Relaxed structures from a DFT study of PH adsorbed on Cu(111)

They can include metastable forms and reference structures, such as a clean host or a free molecule. Learned potentials proposed many of the starting structures, and made any amorphous part.

A slab (Cu64HP), relaxed in rev-vdW-DF2 with the first 32 atoms held:
66
Lattice="10.2041 0 0 -5.102 8.837 0 0 0 22.5" pbc="T T F"
Cu 1.276 0.736 6
Cu 3.826 0.736 6
Cu 6.378 0.736 6
Cu 8.929 0.736 6
Cu 0 2.946 6
Cu 2.551 2.946 6
Cu 5.102 2.946 6
Cu 7.653 2.946 6
Cu -1.276 5.155 6
Cu 1.275 5.155 6
Cu 3.826 5.155 6
Cu 6.378 5.155 6
Cu -2.551 7.364 6
Cu 0 7.364 6
Cu 2.551 7.364 6
Cu 5.102 7.364 6
Cu 0 0 8.083
Cu 2.551 0 8.083
Cu 5.102 0 8.083
Cu 7.653 0 8.083
Cu -1.276 2.209 8.083
Cu 1.275 2.209 8.083
Cu 3.826 2.209 8.083
Cu 6.378 2.209 8.083
Cu -2.551 4.418 8.083
Cu 0 4.418 8.083
Cu 2.551 4.418 8.083
Cu 5.102 4.418 8.083
Cu -3.827 6.628 8.083
Cu -1.276 6.628 8.083
Cu 1.276 6.628 8.083
Cu 3.826 6.628 8.083
Cu 5.071 1.493 10.135
Cu 3.798 3.699 10.133
Cu 6.344 3.699 10.135
Cu -0.03 1.476 10.172
Cu 2.513 1.492 10.156
Cu 7.635 1.483 10.159
Cu -1.299 3.691 10.154
Cu 1.241 3.693 10.159
Cu -2.587 5.917 10.155
Cu -0.031 5.909 10.151
Cu 2.524 5.915 10.159
Cu 5.067 5.915 10.156
Cu -3.869 8.125 10.164
Cu -1.315 8.119 10.155
Cu 1.256 8.117 10.154
Cu 3.809 8.124 10.172
Cu 3.824 0.765 12.204
Cu 6.304 0.764 12.206
Cu -0.035 2.986 12.227
Cu 2.536 3.001 12.203
Cu 5.062 2.969 12.211
Cu 7.593 2.996 12.206
Cu 3.771 5.14 12.203
Cu 6.351 5.143 12.204
Cu -1.312 5.178 12.219
Cu 1.23 5.181 12.216
Cu -2.583 7.382 12.224
Cu -0.039 7.384 12.219
Cu 2.499 7.374 12.227
Cu 1.356 0.836 12.253
Cu 8.777 0.824 12.274
Cu 5.056 7.244 12.252
P 10.184 0.01 13.763
H 10.203 -0.001 15.19

A slab (Cu64HP), relaxed in rev-vdW-DF2 with the first 32 atoms held:
66
Lattice="10.2041 0 0 -5.102 8.837 0 0 0 22.5" pbc="T T F"
Cu 1.276 0.736 6
Cu 3.826 0.736 6
Cu 6.378 0.736 6
Cu 8.929 0.736 6
Cu 0 2.946 6
Cu 2.551 2.946 6
Cu 5.102 2.946 6
Cu 7.653 2.946 6
Cu -1.276 5.155 6
Cu 1.275 5.155 6
Cu 3.826 5.155 6
Cu 6.378 5.155 6
Cu -2.551 7.364 6
Cu 0 7.364 6
Cu 2.551 7.364 6
Cu 5.102 7.364 6
Cu 0 0 8.083
Cu 2.551 0 8.083
Cu 5.102 0 8.083
Cu 7.653 0 8.083
Cu -1.276 2.209 8.083
Cu 1.275 2.209 8.083
Cu 3.826 2.209 8.083
Cu 6.378 2.209 8.083
Cu -2.551 4.418 8.083
Cu 0 4.418 8.083
Cu 2.551 4.418 8.083
Cu 5.102 4.418 8.083
Cu -3.827 6.628 8.083
Cu -1.276 6.628 8.083
Cu 1.276 6.628 8.083
Cu 3.826 6.628 8.083
Cu -1.306 3.701 10.135
Cu -2.579 5.907 10.132
Cu -0.033 5.907 10.134
Cu 3.797 8.118 10.15
Cu -0.019 1.488 10.153
Cu 2.535 1.496 10.17
Cu 5.06 1.497 10.162
Cu 7.614 1.49 10.155
Cu 1.259 3.691 10.16
Cu 3.798 3.685 10.17
Cu 6.341 3.7 10.155
Cu 2.528 5.899 10.153
Cu 5.069 5.902 10.158
Cu -3.852 8.123 10.159
Cu -1.31 8.122 10.154
Cu 1.24 8.126 10.155
Cu 1.225 0.746 12.226
Cu 6.344 0.755 12.226
Cu 8.89 0.755 12.219
Cu -0.071 2.971 12.207
Cu 7.651 2.973 12.204
Cu -1.314 5.176 12.211
Cu 1.217 5.203 12.206
Cu 3.793 5.194 12.226
Cu 6.363 5.209 12.202
Cu -2.605 7.347 12.202
Cu -0.025 7.35 12.203
Cu 2.515 7.387 12.219
Cu 5.058 7.39 12.216
Cu 3.78 0.614 12.25
Cu 2.404 3.031 12.274
Cu 5.184 3.046 12.25
P 3.814 2.213 13.76
H 3.84 2.198 15.187

A slab (Cu64HP), relaxed in rev-vdW-DF2 with the first 32 atoms held:
66
Lattice="10.2041 0 0 -5.102 8.837 0 0 0 22.5" pbc="T T F"
Cu 1.276 0.736 6
Cu 3.826 0.736 6
Cu 6.378 0.736 6
Cu 8.929 0.736 6
Cu 0 2.946 6
Cu 2.551 2.946 6
Cu 5.102 2.946 6
Cu 7.653 2.946 6
Cu -1.276 5.155 6
Cu 1.275 5.155 6
Cu 3.826 5.155 6
Cu 6.378 5.155 6
Cu -2.551 7.364 6
Cu 0 7.364 6
Cu 2.551 7.364 6
Cu 5.102 7.364 6
Cu 0 0 8.083
Cu 2.551 0 8.083
Cu 5.102 0 8.083
Cu 7.653 0 8.083
Cu -1.276 2.209 8.083
Cu 1.275 2.209 8.083
Cu 3.826 2.209 8.083
Cu 6.378 2.209 8.083
Cu -2.551 4.418 8.083
Cu 0 4.418 8.083
Cu 2.551 4.418 8.083
Cu 5.102 4.418 8.083
Cu -3.827 6.628 8.083
Cu -1.276 6.628 8.083
Cu 1.276 6.628 8.083
Cu 3.826 6.628 8.083
Cu 2.52 1.492 10.135
Cu 1.248 3.698 10.132
Cu 3.794 3.698 10.135
Cu -2.581 5.909 10.15
Cu -0.037 1.491 10.155
Cu 5.085 1.482 10.159
Cu 7.625 1.476 10.17
Cu -1.308 3.693 10.158
Cu 6.355 3.69 10.153
Cu -0.025 5.915 10.158
Cu 2.516 5.913 10.154
Cu 5.067 5.916 10.155
Cu -3.866 8.118 10.155
Cu -1.294 8.116 10.153
Cu 1.259 8.124 10.17
Cu 3.784 8.125 10.162
Cu 1.274 0.764 12.204
Cu 3.755 0.763 12.206
Cu -0.014 3 12.202
Cu 2.512 2.967 12.211
Cu 5.043 2.994 12.206
Cu 7.62 2.986 12.225
Cu 1.221 5.139 12.202
Cu 3.802 5.142 12.203
Cu -1.32 5.181 12.216
Cu 6.341 5.179 12.219
Cu 2.504 7.242 12.249
Cu -2.589 7.384 12.219
Cu -0.05 7.374 12.226
Cu 5.069 7.383 12.226
Cu 6.23 0.822 12.274
Cu 9.009 0.836 12.251
P 7.639 0.005 13.761
H 2.561 8.823 15.188

A slab (Cu64HP), relaxed in rev-vdW-DF2 with the first 32 atoms held:
66
Lattice="10.2041 0 0 -5.102 8.837 0 0 0 22.5" pbc="T T F"
Cu 1.276 0.736 6
Cu 3.826 0.736 6
Cu 6.378 0.736 6
Cu 8.929 0.736 6
Cu 0 2.946 6
Cu 2.551 2.946 6
Cu 5.102 2.946 6
Cu 7.653 2.946 6
Cu -1.276 5.155 6
Cu 1.275 5.155 6
Cu 3.826 5.155 6
Cu 6.378 5.155 6
Cu -2.551 7.364 6
Cu 0 7.364 6
Cu 2.551 7.364 6
Cu 5.102 7.364 6
Cu 0 0 8.083
Cu 2.551 0 8.083
Cu 5.102 0 8.083
Cu 7.653 0 8.083
Cu -1.276 2.209 8.083
Cu 1.275 2.209 8.083
Cu 3.826 2.209 8.083
Cu 6.378 2.209 8.083
Cu -2.551 4.418 8.083
Cu 0 4.418 8.083
Cu 2.551 4.418 8.083
Cu 5.102 4.418 8.083
Cu -3.827 6.628 8.083
Cu -1.276 6.628 8.083
Cu 1.276 6.628 8.083
Cu 3.826 6.628 8.083
Cu 2.527 1.486 10.141
Cu 7.618 1.486 10.139
Cu -0.029 5.915 10.139
Cu -0.029 1.488 10.152
Cu 5.072 1.501 10.151
Cu -1.307 3.7 10.151
Cu 1.248 3.699 10.151
Cu 3.796 3.705 10.159
Cu 6.346 3.712 10.158
Cu -2.593 5.903 10.158
Cu 2.535 5.903 10.156
Cu 5.072 5.908 10.171
Cu -3.862 8.116 10.159
Cu -1.315 8.112 10.151
Cu 1.256 8.112 10.157
Cu 3.808 8.109 10.156
Cu 1.252 0.795 12.202
Cu 3.794 0.755 12.21
Cu 6.339 0.758 12.215
Cu 8.877 0.79 12.205
Cu 2.488 2.937 12.202
Cu 5.06 2.946 12.222
Cu 7.634 2.944 12.207
Cu -0.039 2.968 12.225
Cu -1.284 5.172 12.207
Cu 1.203 5.172 12.205
Cu -2.573 7.4 12.222
Cu -0.038 7.386 12.215
Cu 2.508 7.389 12.227
Cu 3.677 5.096 12.261
Cu 6.436 5.121 12.266
Cu 5.078 7.524 12.261
P 5.04 5.927 13.776
H 5.04 5.927 15.204

A slab (Cu64HP), relaxed in rev-vdW-DF2 with the first 32 atoms held:
66
Lattice="10.2041 0 0 -5.102 8.837 0 0 0 22.5" pbc="T T F"
Cu 1.276 0.736 6
Cu 3.826 0.736 6
Cu 6.378 0.736 6
Cu 8.929 0.736 6
Cu 0 2.946 6
Cu 2.551 2.946 6
Cu 5.102 2.946 6
Cu 7.653 2.946 6
Cu -1.276 5.155 6
Cu 1.275 5.155 6
Cu 3.826 5.155 6
Cu 6.378 5.155 6
Cu -2.551 7.364 6
Cu 0 7.364 6
Cu 2.551 7.364 6
Cu 5.102 7.364 6
Cu 0 0 8.083
Cu 2.551 0 8.083
Cu 5.102 0 8.083
Cu 7.653 0 8.083
Cu -1.276 2.209 8.083
Cu 1.275 2.209 8.083
Cu 3.826 2.209 8.083
Cu 6.378 2.209 8.083
Cu -2.551 4.418 8.083
Cu 0 4.418 8.083
Cu 2.551 4.418 8.083
Cu 5.102 4.418 8.083
Cu -3.827 6.628 8.083
Cu -1.276 6.628 8.083
Cu 1.276 6.628 8.083
Cu 3.826 6.628 8.083
Cu 5.064 1.491 10.145
Cu 7.621 1.491 10.149
Cu -1.303 3.701 10.149
Cu -2.586 5.912 10.135
Cu -3.858 8.117 10.134
Cu -1.314 8.118 10.139
Cu 1.245 8.111 10.148
Cu -0.027 1.494 10.152
Cu 2.513 1.501 10.159
Cu 1.251 3.707 10.171
Cu 3.789 3.704 10.155
Cu 6.341 3.699 10.151
Cu -0.02 5.901 10.158
Cu 2.521 5.903 10.16
Cu 5.056 5.905 10.164
Cu 3.792 8.116 10.154
Cu 1.221 0.74 12.199
Cu 3.789 0.739 12.203
Cu 6.336 0.759 12.213
Cu 8.883 0.758 12.217
Cu -0.067 2.954 12.199
Cu 5.076 2.951 12.201
Cu 7.61 2.967 12.216
Cu -1.336 5.179 12.2
Cu 6.355 5.181 12.195
Cu -2.598 7.386 12.207
Cu -0.061 7.408 12.204
Cu 2.504 7.411 12.21
Cu 5.069 7.403 12.198
Cu 2.526 2.894 12.265
Cu 1.182 5.24 12.272
Cu 3.828 5.202 12.252
P 2.378 4.368 13.976
H 3.694 5.075 14.076
